Relaxed structures: CdSe0.125Te0.875/Zn0.625Cd0.375Te on Zn0.625Cd0.375Te(110)

Each layer is strained to the substrate's lattice, and an alloy is one quasirandom cell.

Bulk CdSe0.125Te0.875, strained in its (110) plane (16 Cd, 2 Se and 14 Te atoms), relaxed in r2SCAN+rVV10:
32
Lattice="8.8417 0 0 0 12.504 0 0 0 9.4941" pbc="T T T"
Cd 4.413 0.086 1.191
Te 2.194 4.577 1.201
Te 6.645 4.609 1.209
Cd 0.014 6.3 1.184
Cd 4.405 6.27 1.189
Te 2.186 10.926 1.201
Te 6.655 10.926 1.202
Cd 0.009 0.169 1.291
Se 0.029 1.553 3.574
Te 4.399 1.554 3.577
Cd 6.726 3.093 3.566
Te 0.014 7.733 3.58
Te 4.407 7.722 3.58
Cd 2.216 9.43 3.557
Cd 6.626 9.404 3.564
Cd 2.123 3.182 3.659
Cd 8.839 0.144 5.829
Cd 4.425 0.054 5.933
Se 2.195 4.613 5.913
Te 6.645 4.618 5.916
Cd 0.092 6.215 5.936
Cd 4.327 6.187 5.929
Te 2.185 10.919 5.92
Te 6.658 10.912 5.919
Cd 2.192 3.26 8.202
Te 0.024 1.511 8.293
Te 4.395 1.547 8.294
Cd 6.646 3.176 8.307
Te 0.013 7.739 8.287
Te 4.407 7.737 8.287
Cd 6.638 9.432 8.304
Cd 2.203 9.458 8.311

Bulk Zn0.625Cd0.375Te, strained in its (110) plane (Zn0.625Cd0.375Te), relaxed in r2SCAN+rVV10:
{"group": "Pm", "cell": {"a": 8.84, "b": 8.842, "c": 12.504, "beta": 90.0}, "sites": [["Cd", "1a", 0.6175, 0, 0.4966], ["Cd", "1b", 0.1315, 0.5, 0.4948], ["Cd", "1b", 0.6167, 0.5, 0.4955], ["Cd", "1b", 0.6234, 0.5, 0.0043], ["Cd", "2c", 0.8795, 0.2449, 0.7554], ["Te", "1a", 0.361, 0, 0.6309], ["Te", "1a", 0.3751, 0, 0.1247], ["Te", "1a", 0.875, 0, 0.1199], ["Te", "1a", 0.887, 0, 0.6144], ["Te", "1b", 0.3645, 0.5, 0.1343], ["Te", "1b", 0.3738, 0.5, 0.6412], ["Te", "1b", 0.8742, 0.5, 0.6245], ["Te", "1b", 0.8881, 0.5, 0.1301], ["Te", "2c", 0.1268, 0.2379, 0.367], ["Te", "2c", 0.1355, 0.2503, 0.8875], ["Te", "2c", 0.6137, 0.2377, 0.8772], ["Te", "2c", 0.6248, 0.2495, 0.3578], ["Zn", "1a", 0.1288, 0, 0.0044], ["Zn", "1a", 0.1304, 0, 0.4945], ["Zn", "1a", 0.6211, 0, 0.0035], ["Zn", "1b", 0.1302, 0.5, 0.006], ["Zn", "2c", 0.3691, 0.2455, 0.7555], ["Zn", "2c", 0.3716, 0.2453, 0.2458], ["Zn", "2c", 0.8798, 0.245, 0.2442]]}

A superlattice of the two layers (44 Cd, 4 Se, 60 Te and 20 Zn atoms), relaxed in r2SCAN:
128
Lattice="8.8417 0 0 0 12.504 0 0 0 36.668" pbc="T T T"
Te 2.183 4.44 1.147
Te 6.656 4.455 1.09
Cd 4.413 6.116 1.207
Cd 0.006 6.174 1.209
Cd 4.416 0.131 1.256
Cd 0.005 0.224 1.326
Te 2.183 10.98 1.274
Te 6.658 10.981 1.324
Se 0.028 1.563 3.631
Cd 6.717 3.086 3.555
Te 4.401 7.629 3.571
Te 0.019 7.656 3.58
Cd 6.619 9.318 3.591
Cd 2.223 9.366 3.556
Te 4.397 1.549 3.669
Cd 2.129 3.177 3.692
Cd 8.838 0.084 5.837
Te 6.649 4.59 5.928
Te 6.661 10.845 5.941
Te 2.185 10.855 5.928
Se 2.193 4.601 5.95
Cd 0.086 6.199 5.979
Cd 4.335 6.161 5.966
Cd 4.429 12.492 5.986
Cd 2.189 3.206 8.215
Te 0.028 1.451 8.308
Te 4.399 1.503 8.334
Cd 6.658 3.125 8.312
Te 0.016 7.699 8.344
Te 4.408 7.715 8.312
Cd 2.197 9.425 8.339
Cd 6.648 9.398 8.344
Cd 4.41 0.051 10.735
Te 2.197 4.523 10.717
Te 6.648 4.56 10.717
Cd 0.02 6.247 10.734
Cd 4.404 6.214 10.682
Te 2.186 10.887 10.73
Te 6.657 10.897 10.729
Cd 0.014 0.135 10.82
Se 0.027 1.536 13.089
Te 4.4 1.511 13.128
Cd 6.715 3.064 13.089
Te 0.014 7.678 13.136
Te 4.408 7.669 13.071
Cd 2.217 9.379 13.082
Cd 6.626 9.353 13.075
Cd 2.134 3.148 13.189
Cd 8.838 0.13 15.341
Cd 4.332 6.112 15.403
Te 2.177 10.895 15.43
Te 6.667 10.887 15.414
Cd 4.427 0.024 15.503
Te 6.65 4.545 15.475
Se 2.186 4.556 15.458
Cd 0.084 6.172 15.507
Te 4.403 7.753 17.691
Te 0.023 1.444 17.846
Cd 2.182 3.226 17.773
Cd 2.181 9.445 17.833
Cd 6.662 9.404 17.797
Te 4.395 1.501 17.883
Cd 6.655 3.14 17.907
Te 0.018 7.671 17.885
Zn 0.006 0.028 20.08
Zn 4.415 0.036 20.071
Zn 0.005 6.299 20.127
Cd 4.412 6.332 20.1
Te 2.212 11.06 20.133
Te 6.63 11.064 20.085
Te 2.11 4.729 20.166
Te 6.728 4.746 20.21
Te 4.423 1.697 22.115
Te -0.001 1.577 22.239
Zn 2.172 3.095 22.243
Te 8.836 7.964 22.18
Zn 6.67 9.514 22.219
Zn 6.672 3.097 22.263
Te 4.423 8.089 22.286
Zn 2.168 9.491 22.256
Cd 4.421 0.121 24.441
Zn 8.841 0.101 24.444
Cd 4.422 6.227 24.403
Cd 8.838 6.23 24.406
Te 2.104 11.033 24.394
Te 6.736 11.032 24.379
Te 2.208 4.499 24.478
Te 6.631 4.497 24.495
Te 8.839 1.545 26.698
Zn 2.166 3.098 26.737
Zn 6.67 3.097 26.746
Te 4.421 7.839 26.688
Cd 2.168 9.481 26.73
Cd 6.673 9.484 26.721
Te 4.418 1.666 26.799
Te 8.841 7.72 26.783
Zn 0 0.091 28.938
Zn 4.42 0.095 28.926
Te 2.101 4.629 28.923
Te 6.738 4.63 28.923
Zn 0 6.227 28.94
Cd 4.419 6.23 28.975
Te 2.21 11.124 29.002
Te 6.631 11.123 29
Te 4.419 1.712 30.995
Te 0 7.926 30.978
Te 0 1.589 31.122
Zn 2.168 3.105 31.087
Zn 6.672 3.102 31.079
Te 4.419 8.053 31.129
Zn 2.167 9.474 31.075
Zn 6.673 9.474 31.079
Cd 0.001 6.252 33.245
Te 2.102 10.996 33.237
Te 6.739 10.994 33.246
Zn -0.001 0.075 33.303
Cd 4.42 0.069 33.266
Te 2.214 4.536 33.313
Te 6.625 4.543 33.288
Cd 4.418 6.274 33.314
Te 8.839 1.581 35.494
Zn 2.182 3.084 35.536
Zn 6.656 3.088 35.494
Te 4.421 1.668 35.575
Te 4.428 7.814 35.648
Te 8.837 7.767 35.596
Cd 2.188 9.474 35.587
Cd 6.657 9.497 35.619
